Relaxed structures: I-42d SiO2(001) on P21 HfZrO4(001) [ferroelectric hafnia (100)]

1 cell of SiO2(001) on 1 of HfZrO4(001), with [100] along [100]; the film is strained by +3.6% and +3.1% in the plane and −2.2% along its normal. The learned potential PET-MAD placed the film on the substrate, for up to three pairs of terminations. DFT then relaxed up to 6 Å on each side of the interface, with the rest of the substrate held and the rest of the film rigid, and the same atoms of each slab alone.

The interface (8 Hf, 52 O, 10 Si and 8 Zr atoms), relaxed in r2SCAN+rVV10:
78
Lattice="5.0394 0 0 0 5.0603 0 0 0 51.2" pbc="T T F"
O 5.006 1.251 6.657
O 2.551 3.938 6.831
Zr 3.819 2.526 7.614
Zr 1.22 0.051 7.765
O 2.286 1.614 8.467
O 4.958 3.786 8.738
O 4.916 1.265 9.261
O 2.312 4.186 9.585
Hf 1.201 2.529 10.192
Hf 3.86 0.02 10.51
O 2.828 1.747 11.086
O 0.189 3.791 11.495
O 0.182 1.266 11.812
O 2.894 4.362 12.298
Zr 3.859 2.51 12.829
Zr 1.175 5.04 13.159
O 2.14 1.832 13.69
O 4.842 3.784 14.232
O 4.833 1.252 14.402
O 2.173 4.335 14.928
Hf 1.164 2.516 15.45
Hf 3.871 5.046 15.785
O 2.862 1.805 16.307
O 0.202 3.782 16.832
O 0.193 1.254 17.002
O 2.895 4.362 17.545
Zr 3.86 2.51 18.076
Zr 1.176 5.04 18.406
O 2.141 1.832 18.936
O 4.843 3.784 19.479
O 4.834 1.252 19.649
O 2.174 4.335 20.174
Hf 1.165 2.516 20.696
Hf 3.872 5.046 21.032
O 2.863 1.805 21.554
O 0.191 3.784 22.053
O 0.193 1.252 22.274
O 2.879 4.355 22.802
Zr 3.846 2.518 23.323
Zr 1.214 0.024 23.665
O 2.155 1.821 24.229
O 4.877 3.837 24.632
O 4.787 1.29 24.924
O 2.198 4.29 25.54
Hf 1.025 2.608 25.977
Hf 3.939 5.05 26.294
O 2.67 1.608 27.032
O 4.876 3.617 27.176
O 0.312 1.091 27.505
Si 1.728 1.062 28.256
O 2.345 4.662 28.652
O 1.778 2.117 29.484
Si 2.223 3.611 29.907
O 3.648 3.483 30.63
O 1.118 4.261 30.89
Si 4.807 3.852 31.678
O 4.3 0.043 32.56
O 0.123 2.57 32.588
Si 4.728 1.299 33.477
O 0.948 0.827 34.371
O 3.466 1.766 34.371
Si 2.207 1.299 35.266
O 2.674 0.036 36.159
O 1.74 2.565 36.155
Si 2.208 3.829 37.047
O 3.467 3.357 37.941
O 0.947 4.296 37.941
Si 4.727 3.829 38.836
O 4.313 0.059 39.714
O 0.083 2.604 39.798
Si 4.904 1.246 40.634
O 1.316 0.861 41.223
O 3.839 1.47 41.827
Si 2.415 0.989 42.401
O 2.531 4.573 43.063
O 1.929 2.077 43.492
Si 1.5 3.584 43.804
O 0.252 4.005 44.55

The strained slab of I-42d SiO2(001) alone (20 O and 10 Si atoms), relaxed in r2SCAN+rVV10:
30
Lattice="5.0394 0 0 0 5.0603 0 0 0 30.24" pbc="T T F"
O 0.238 1.099 6.797
Si 1.518 1.541 7.469
O 1.952 3.051 7.755
O 2.569 0.556 8.19
Si 2.421 4.143 8.847
O 3.821 3.646 9.468
O 1.302 4.288 10.01
Si 4.906 3.902 10.631
O 4.33 0.041 11.546
O 0.109 2.562 11.493
Si 4.742 1.324 12.434
O 0.962 0.852 13.328
O 3.48 1.791 13.328
Si 2.221 1.323 14.223
O 2.688 0.061 15.115
O 1.754 2.589 15.112
Si 2.222 3.854 16.003
O 3.481 3.382 16.898
O 0.961 4.321 16.897
Si 4.741 3.854 17.792
O 4.327 0.084 18.671
O 0.097 2.629 18.754
Si 4.918 1.27 19.59
O 1.33 0.885 20.179
O 3.853 1.495 20.783
Si 2.429 1.014 21.358
O 2.545 4.598 22.019
O 1.944 2.102 22.449
Si 1.514 3.608 22.761
O 0.266 4.03 23.507

The interface (8 Hf, 52 O, 10 Si and 8 Zr atoms), relaxed in r2SCAN+rVV10:
78
Lattice="5.0394 0 0 0 5.0603 0 0 0 51.2" pbc="T T F"
O 0.007 1.216 6.643
O 2.485 3.902 6.833
Hf 1.207 2.496 7.573
Hf 3.809 0.032 7.755
O 2.71 1.572 8.439
O 0.101 3.769 8.681
O 0.096 1.246 9.227
O 2.776 4.206 9.568
Zr 3.832 2.51 10.183
Zr 1.189 0.005 10.475
O 2.172 1.769 11.065
O 4.861 3.786 11.498
O 4.843 1.26 11.802
O 2.172 4.335 12.281
Hf 1.163 2.516 12.803
Hf 3.87 5.046 13.138
O 2.861 1.805 13.66
O 0.201 3.782 14.186
O 0.192 1.254 14.355
O 2.894 4.362 14.898
Zr 3.859 2.51 15.429
Zr 1.175 5.04 15.759
O 2.14 1.832 16.289
O 4.842 3.784 16.832
O 4.833 1.252 17.002
O 2.173 4.335 17.528
Hf 1.164 2.516 18.049
Hf 3.871 5.046 18.385
O 2.862 1.805 18.907
O 0.202 3.782 19.433
O 0.193 1.254 19.602
O 2.895 4.362 20.145
Zr 3.86 2.51 20.675
Zr 1.176 5.04 21.006
O 2.141 1.832 21.536
O 4.857 3.785 22.043
O 4.832 1.25 22.273
O 2.19 4.333 22.784
Hf 1.18 2.526 23.296
Hf 3.83 0.031 23.651
O 2.85 1.803 24.207
O 0.17 3.837 24.591
O 0.24 1.296 24.883
O 2.87 4.326 25.505
Zr 4.006 2.61 25.952
Zr 1.109 5.059 26.275
O 2.358 1.638 27.049
O 0.174 3.626 27.153
O 4.718 1.102 27.5
Si 3.308 1.087 28.261
O 2.701 4.681 28.659
O 3.274 2.14 29.492
Si 2.834 3.635 29.916
O 1.417 3.509 30.653
O 3.947 4.29 30.888
Si 0.25 3.884 31.689
O 0.751 0.079 32.569
O 4.925 2.606 32.601
Si 0.322 1.333 33.487
O 4.101 0.862 34.382
O 1.583 1.801 34.382
Si 2.842 1.333 35.277
O 2.375 0.07 36.169
O 3.309 2.599 36.166
Si 2.841 3.864 37.057
O 1.582 3.392 37.952
O 4.102 4.331 37.951
Si 0.323 3.863 38.846
O 0.737 0.094 39.725
O 4.966 2.639 39.808
Si 0.145 1.28 40.644
O 3.733 0.895 41.233
O 1.21 1.505 41.837
Si 2.634 1.024 42.411
O 2.518 4.608 43.073
O 3.12 2.112 43.503
Si 3.55 3.618 43.815
O 4.797 4.04 44.561
